Relaxed surfaces of BeSiN2 (P41212)

Miller indices refer to the conventional cell with roughly a = 4.9 Å, c = 5.7 Å. A slab's termination, or an adsorbate's site, needn't be the most stable one. Unless it was free, the lattice is the bulk crystal's, which may come from another functional.

A (100) slab (12 Be, 24 N and 12 Si atoms), relaxed in r2SCAN:
48
Lattice="4.9155 0 0 0 5.7274 0 0 0 26.7897" pbc="T T F"
N 4.056 2.885 7.041
N 4.026 0.016 7.056
Si 0.738 0.017 7.206
Be 0.705 2.87 7.171
N 1.579 1.445 7.406
Be 3.343 4.265 7.471
Si 3.33 1.501 7.586
N 1.542 4.307 7.567
N 3.343 1.438 9.406
Si 1.65 4.281 9.353
Be 1.636 1.435 9.467
N 3.342 4.287 9.521
N 0.89 2.867 9.977
N 0.921 5.707 10.011
Be 4.003 0.002 10.076
Si 4.056 2.85 10.098
Be 0.87 2.852 11.823
Si 0.839 5.72 11.774
N 4.023 0.009 11.908
N 3.997 2.83 11.861
N 1.566 1.405 12.438
N 1.531 4.303 12.469
Be 3.342 4.282 12.513
Si 3.307 1.424 12.571
Si 1.609 4.288 14.218
Be 1.573 1.418 14.277
N 3.385 1.439 14.32
N 3.35 4.269 14.352
N 0.892 2.873 14.882
N 0.918 5.694 14.928
Si 4.076 2.856 15.016
Be 4.045 5.716 14.966
Be 0.912 2.865 16.714
Si 0.859 5.714 16.691
N 4.026 0.003 16.812
N 3.994 2.844 16.779
N 1.573 1.423 17.268
Be 3.28 4.299 17.323
Si 3.265 1.417 17.436
N 1.572 4.302 17.383
N 3.374 1.444 19.223
Si 1.586 4.365 19.204
Be 1.573 1.401 19.319
N 3.337 4.309 19.384
Be 4.211 0.007 19.618
Si 4.177 2.881 19.584
N 0.86 0.021 19.749
N 0.889 2.88 19.734
